Relaxed structures: Cmcm YGe3(010) on F-43m CdS(110)

3 cells of YGe3(010) on 2 of CdS(110), with [100] along [1-10]; the film is strained by +3.7% and +0.6% in the plane and −1.3% along its normal. The learned potential PET-MAD placed the film on the substrate, for up to three pairs of terminations. DFT then relaxed up to 6 Å on each side of the interface, with the rest of the substrate held and the rest of the film rigid, and the same atoms of each slab alone.

The interface (22 Cd, 36 Ge, 22 S and 12 Y atoms), relaxed in r2SCAN+rVV10:
92
Lattice="4.1451 0 0 0 11.7241 0 0 0 56" pbc="T T F"
S 2.08 1.59 7.215
S 2.08 7.452 7.215
Cd 0.007 0.443 7.864
Cd 0.007 6.305 7.864
Cd 2.078 2.964 9.312
Cd 2.078 8.827 9.312
S 0.005 4.418 9.481
S 0.005 10.28 9.481
Cd 0.003 0.048 11.547
S 2.076 1.511 11.452
Cd 0.003 5.91 11.547
S 2.076 7.373 11.452
Cd 2.072 2.931 13.557
S 0 4.396 13.557
Cd 2.072 8.793 13.557
S 0 10.258 13.557
Cd 0 0 15.629
S 2.072 1.466 15.629
Cd 0 5.862 15.629
S 2.072 7.327 15.629
Cd 2.072 2.931 17.702
S 0 4.396 17.702
Cd 2.072 8.793 17.702
S 0 10.258 17.702
Cd 0 0 19.774
S 2.072 1.466 19.774
Cd 0 5.862 19.774
S 2.072 7.327 19.774
Cd 2.072 2.931 21.847
S 0 4.396 21.847
Cd 2.072 8.793 21.847
S 0 10.258 21.847
Cd 4.138 0.023 23.88
S 2.066 1.47 23.913
Cd 4.139 5.845 23.948
S 2.067 7.308 23.894
Cd 2.062 8.873 25.885
Cd 2.06 2.892 25.984
S 4.133 4.351 26.017
S 4.134 10.316 25.956
S 2.055 7.208 27.808
Cd 4.124 11.681 28.126
S 2.052 1.65 28.2
Cd 4.128 5.684 28.171
Y 2.051 3.365 30.358
Y 2.052 7.443 30.419
Y 2.051 11.415 30.421
Ge 4.124 5.395 31.014
Ge 4.124 9.41 30.976
Ge 4.124 1.554 31.242
Ge 4.124 7.4 32.673
Ge 4.124 3.535 32.795
Ge 4.124 11.255 32.769
Y 2.051 1.539 33.686
Y 2.051 5.462 33.671
Y 2.051 9.354 33.674
Ge 4.122 1.546 35.876
Ge 2.056 3.497 35.946
Ge 4.122 5.454 35.876
Ge 2.056 7.405 35.946
Ge 4.122 9.362 35.876
Ge 2.056 11.313 35.946
Ge 4.129 1.544 38.341
Ge 4.129 5.452 38.341
Ge 4.129 9.36 38.341
Ge 2.05 3.501 38.41
Ge 2.05 7.408 38.41
Ge 2.05 11.316 38.41
Y 4.124 3.498 40.617
Y 4.124 7.406 40.617
Y 4.124 11.314 40.617
Ge 2.053 1.546 41.527
Ge 2.053 5.454 41.527
Ge 2.053 9.362 41.527
Ge 2.051 3.501 43.138
Ge 2.051 7.408 43.138
Ge 2.051 11.316 43.138
Y 4.123 1.545 44.051
Y 4.123 5.453 44.051
Y 4.123 9.361 44.051
Ge 2.044 1.539 46.281
Ge 2.044 5.447 46.281
Ge 2.044 9.355 46.281
Ge 0.004 3.499 46.355
Ge 0.004 7.407 46.355
Ge 0.004 11.315 46.355
Ge 2.049 1.541 48.779
Ge 4.118 3.493 48.838
Ge 2.049 5.449 48.779
Ge 4.118 7.401 48.838
Ge 2.049 9.357 48.779
Ge 4.118 11.309 48.838

The strained slab of Cmcm YGe3(010) alone (36 Ge and 12 Y atoms), relaxed in r2SCAN+rVV10:
48
Lattice="4.1451 0 0 0 11.7241 0 0 0 32" pbc="T T F"
Y 2.049 3.506 6.856
Y 2.049 7.415 6.855
Y 2.049 11.323 6.856
Ge 4.122 1.553 7.316
Ge 4.122 5.461 7.314
Ge 4.122 9.37 7.314
Ge 4.121 3.507 9.042
Ge 4.121 7.415 9.041
Ge 4.121 11.323 9.042
Y 2.049 1.553 9.992
Y 2.049 5.461 9.992
Y 2.049 9.368 9.992
Ge 4.12 1.555 12.167
Ge 2.054 3.506 12.237
Ge 4.12 5.463 12.167
Ge 2.054 7.414 12.237
Ge 4.12 9.371 12.167
Ge 2.054 11.322 12.237
Ge 4.127 1.553 14.632
Ge 4.127 5.461 14.632
Ge 4.127 9.369 14.632
Ge 2.049 3.51 14.702
Ge 2.049 7.418 14.702
Ge 2.049 11.326 14.702
Y 4.122 3.507 16.908
Y 4.122 7.415 16.908
Y 4.122 11.323 16.908
Ge 2.051 1.555 17.818
Ge 2.051 5.463 17.818
Ge 2.051 9.371 17.818
Ge 2.049 3.51 19.429
Ge 2.049 7.418 19.429
Ge 2.049 11.326 19.429
Y 4.121 1.554 20.342
Y 4.121 5.462 20.342
Y 4.121 9.37 20.342
Ge 2.042 1.548 22.572
Ge 0.003 3.508 22.646
Ge 2.042 5.457 22.572
Ge 0.003 7.416 22.646
Ge 2.042 9.364 22.572
Ge 0.003 11.324 22.646
Ge 2.047 1.55 25.07
Ge 4.116 3.502 25.129
Ge 2.047 5.458 25.07
Ge 4.116 7.41 25.129
Ge 2.047 9.366 25.07
Ge 4.116 11.319 25.129

The interface (22 Cd, 36 Ge, 22 S and 12 Y atoms), relaxed in r2SCAN+rVV10:
92
Lattice="4.1451 0 0 0 11.7241 0 0 0 56" pbc="T T F"
S 2.08 1.59 6.973
S 2.08 7.452 6.973
Cd 0.007 0.443 7.621
Cd 0.007 6.305 7.621
Cd 2.078 2.964 9.07
Cd 2.078 8.827 9.07
S 0.005 4.418 9.239
S 0.005 10.28 9.239
S 2.076 1.511 11.21
S 2.076 7.373 11.21
Cd 0.003 0.048 11.304
Cd 0.003 5.91 11.304
Cd 2.072 2.931 13.315
S 0 4.396 13.315
Cd 2.072 8.793 13.315
S 0 10.258 13.315
Cd 0 0 15.387
S 2.072 1.466 15.387
Cd 0 5.862 15.387
S 2.072 7.327 15.387
Cd 2.072 2.931 17.46
S 0 4.396 17.46
Cd 2.072 8.793 17.46
S 0 10.258 17.46
Cd 0 0 19.532
S 2.072 1.466 19.532
Cd 0 5.862 19.532
S 2.072 7.327 19.532
Cd 2.072 2.931 21.605
S 0 4.396 21.605
Cd 2.072 8.793 21.605
S 0 10.258 21.605
Cd 4.123 5.922 23.619
Cd 0.008 0.014 23.651
S 2.082 1.476 23.701
S 2.051 7.355 23.677
Cd 2.116 3.071 25.684
S 0.038 4.484 25.687
S 4.095 10.189 25.667
Cd 2.023 8.725 25.821
S 1.867 1.535 27.715
Cd 3.913 11.69 27.664
S 2.213 7.167 27.832
Cd 0.138 5.553 28.01
Ge 0.398 9.824 29.589
Ge 2.456 8.425 29.812
Ge 3.857 3.728 29.912
Ge 1.646 1.976 30.039
Ge 3.909 0.275 30.424
Ge 3.978 5.888 31.021
Y 1.891 3.731 32.394
Y 1.861 11.473 32.461
Y 1.885 7.51 32.56
Ge 3.959 1.715 33.281
Ge 3.938 9.494 33.307
Ge 3.95 5.593 33.495
Ge 3.938 3.644 34.967
Ge 3.938 7.552 34.967
Ge 3.938 11.46 34.967
Y 1.865 1.688 35.881
Y 1.865 5.596 35.881
Y 1.865 9.504 35.881
Ge 3.937 1.689 38.087
Ge 3.937 5.597 38.087
Ge 3.937 9.505 38.087
Ge 1.87 3.64 38.157
Ge 1.87 7.548 38.157
Ge 1.87 11.456 38.157
Ge 3.944 1.687 40.552
Ge 1.865 3.644 40.622
Ge 3.944 5.595 40.552
Ge 1.865 7.552 40.622
Ge 3.944 9.503 40.552
Ge 1.865 11.46 40.622
Y 3.939 3.641 42.828
Y 3.939 7.549 42.828
Y 3.939 11.457 42.828
Ge 1.868 1.689 43.738
Ge 1.868 5.597 43.738
Ge 1.868 9.505 43.738
Ge 1.85 3.647 45.299
Ge 1.85 7.555 45.299
Ge 1.85 11.463 45.299
Y 3.931 1.724 46.321
Y 3.931 5.631 46.321
Y 3.931 9.54 46.321
Ge 1.865 0.06 47.781
Ge 1.865 3.968 47.781
Ge 1.865 7.876 47.781
Ge 3.938 3.381 49.044
Ge 3.938 7.289 49.044
Ge 3.938 11.197 49.044

The strained slab of Cmcm YGe3(010) alone (36 Ge and 12 Y atoms), relaxed in r2SCAN+rVV10:
48
Lattice="4.1451 0 0 0 11.7241 0 0 0 33.6" pbc="T T F"
Ge 3.938 9.159 6.907
Ge 1.868 1.028 7.224
Ge 3.938 6.855 7.49
Ge 1.866 5.525 7.697
Ge 1.866 10.197 7.697
Ge 3.941 1.928 8.461
Y 1.869 7.764 9.895
Y 1.869 3.711 9.963
Y 1.87 11.571 10.223
Ge 3.942 5.697 10.854
Ge 3.942 9.606 10.934
Ge 3.942 1.784 11
Ge 3.943 3.735 12.537
Ge 3.943 7.643 12.537
Ge 3.943 11.551 12.537
Y 1.871 1.779 13.45
Y 1.871 5.687 13.45
Y 1.871 9.595 13.45
Ge 3.942 1.78 15.657
Ge 1.875 3.731 15.727
Ge 3.942 5.688 15.657
Ge 1.875 7.639 15.727
Ge 3.942 9.596 15.657
Ge 1.875 11.547 15.727
Ge 3.949 1.778 18.122
Ge 3.949 5.686 18.122
Ge 3.949 9.594 18.122
Ge 1.87 3.735 18.192
Ge 1.87 7.643 18.192
Ge 1.87 11.551 18.192
Y 3.944 3.732 20.398
Y 3.944 7.64 20.398
Y 3.944 11.548 20.398
Ge 1.873 1.78 21.308
Ge 1.873 5.688 21.308
Ge 1.873 9.596 21.308
Ge 1.855 3.738 22.869
Ge 1.855 7.646 22.869
Ge 1.855 11.554 22.869
Y 3.936 1.815 23.891
Y 3.936 5.723 23.891
Y 3.936 9.63 23.891
Ge 1.87 0.151 25.351
Ge 1.87 4.059 25.351
Ge 1.87 7.967 25.351
Ge 3.943 3.472 26.613
Ge 3.943 7.38 26.613
Ge 3.943 11.288 26.613

The interface (22 Cd, 36 Ge, 22 S and 12 Y atoms), relaxed in r2SCAN+rVV10:
92
Lattice="4.1451 0 0 0 11.7241 0 0 0 56" pbc="T T F"
S 2.08 1.59 7.217
S 2.08 7.452 7.217
Cd 0.007 0.443 7.866
Cd 0.007 6.305 7.866
Cd 2.078 2.964 9.314
Cd 2.078 8.827 9.314
S 0.005 4.418 9.483
S 0.005 10.28 9.483
Cd 0.003 0.048 11.549
S 2.076 1.511 11.454
Cd 0.003 5.91 11.549
S 2.076 7.373 11.454
Cd 2.072 2.931 13.559
S 0 4.396 13.559
Cd 2.072 8.793 13.559
S 0 10.258 13.559
Cd 0 0 15.631
S 2.072 1.466 15.631
Cd 0 5.862 15.631
S 2.072 7.327 15.631
Cd 2.072 2.931 17.704
S 0 4.396 17.704
Cd 2.072 8.793 17.704
S 0 10.258 17.704
Cd 0 0 19.776
S 2.072 1.466 19.776
Cd 0 5.862 19.776
S 2.072 7.327 19.776
Cd 2.072 2.931 21.849
S 0 4.396 21.849
Cd 2.072 8.793 21.849
S 0 10.258 21.849
S 2.077 7.184 23.831
Cd 4.143 0.117 23.85
S 2.071 1.569 23.97
Cd 0.004 5.741 23.997
S 0.01 10.129 25.699
Cd 2.083 8.717 25.804
Cd 2.077 3.021 26.094
S 0.003 4.488 26.225
S 2.095 0.989 27.695
Cd 0.017 11.05 28.014
S 2.063 7.688 28.115
Cd 4.134 6.217 28.189
Ge 2.189 1.603 29.886
Ge 2.15 8.519 30.541
Ge 0.088 9.932 30.496
Ge 0.043 5.182 30.555
Ge 2.107 3.864 30.724
Ge 0.127 0.713 30.894
Ge 4.086 5.719 32.97
Ge 2.141 7.434 32.987
Ge 3.636 9.619 33.01
Ge 4.078 1.661 33.136
Ge 2.14 3.469 33.16
Ge 2.104 11.569 33.379
Y 0.068 3.712 35.388
Y 0.068 7.62 35.388
Y 0.068 11.528 35.388
Ge 2.142 1.76 36.297
Ge 2.142 5.668 36.297
Ge 2.142 9.576 36.297
Ge 2.14 3.715 37.908
Ge 2.14 7.623 37.908
Ge 2.14 11.531 37.908
Y 0.067 1.759 38.822
Y 0.067 5.667 38.822
Y 0.067 9.575 38.822
Ge 2.139 1.761 41.029
Ge 2.139 5.669 41.029
Ge 2.139 9.577 41.029
Ge 0.072 3.711 41.098
Ge 0.072 7.619 41.098
Ge 0.072 11.527 41.098
Ge 2.146 1.759 43.494
Ge 2.146 5.667 43.494
Ge 2.146 9.575 43.494
Ge 0.067 3.715 43.563
Ge 0.067 7.623 43.563
Ge 0.067 11.531 43.563
Y 2.141 3.712 45.733
Y 2.141 7.62 45.733
Y 2.141 11.528 45.733
Ge 0.069 1.761 46.701
Ge 0.069 5.669 46.701
Ge 0.069 9.577 46.701
Ge 0.067 3.713 48.446
Ge 0.067 7.621 48.446
Ge 0.067 11.529 48.446
Y 2.14 1.762 48.858
Y 2.14 5.67 48.858
Y 2.14 9.578 48.858

The strained slab of Cmcm YGe3(010) alone (36 Ge and 12 Y atoms), relaxed in r2SCAN+rVV10:
48
Lattice="4.1451 0 0 0 11.7241 0 0 0 32" pbc="T T F"
Ge 0.23 1.317 6.841
Ge 2.298 2.716 6.879
Ge 2.738 5.143 6.863
Ge 3.384 8.943 6.999
Ge 0.705 6.629 7.246
Ge 1.212 10.661 7.222
Ge 2.206 7.75 9.216
Ge 3.861 1.704 9.251
Ge 2.11 3.701 9.326
Ge 3.822 5.679 9.366
Ge 4.047 9.652 9.432
Ge 2.1 11.517 9.482
Y 0.019 3.741 11.637
Y 0.019 7.649 11.637
Y 0.019 11.557 11.637
Ge 2.093 1.789 12.547
Ge 2.093 5.697 12.547
Ge 2.093 9.605 12.547
Ge 2.091 3.744 14.158
Ge 2.091 7.652 14.158
Ge 2.091 11.56 14.158
Y 0.019 1.788 15.071
Y 0.019 5.696 15.071
Y 0.019 9.604 15.071
Ge 2.09 1.789 17.278
Ge 0.024 3.74 17.348
Ge 2.09 5.697 17.278
Ge 0.024 7.648 17.348
Ge 2.09 9.605 17.278
Ge 0.024 11.556 17.348
Ge 2.097 1.787 19.743
Ge 2.097 5.695 19.743
Ge 2.097 9.603 19.743
Ge 0.018 3.744 19.813
Ge 0.018 7.652 19.813
Ge 0.018 11.56 19.813
Y 2.092 3.741 21.982
Y 2.092 7.649 21.982
Y 2.092 11.557 21.982
Ge 0.02 1.79 22.95
Ge 0.02 5.698 22.95
Ge 0.02 9.606 22.95
Ge 0.018 3.742 24.695
Ge 0.018 7.65 24.695
Ge 0.018 11.558 24.695
Y 2.091 1.79 25.108
Y 2.091 5.698 25.108
Y 2.091 9.606 25.108
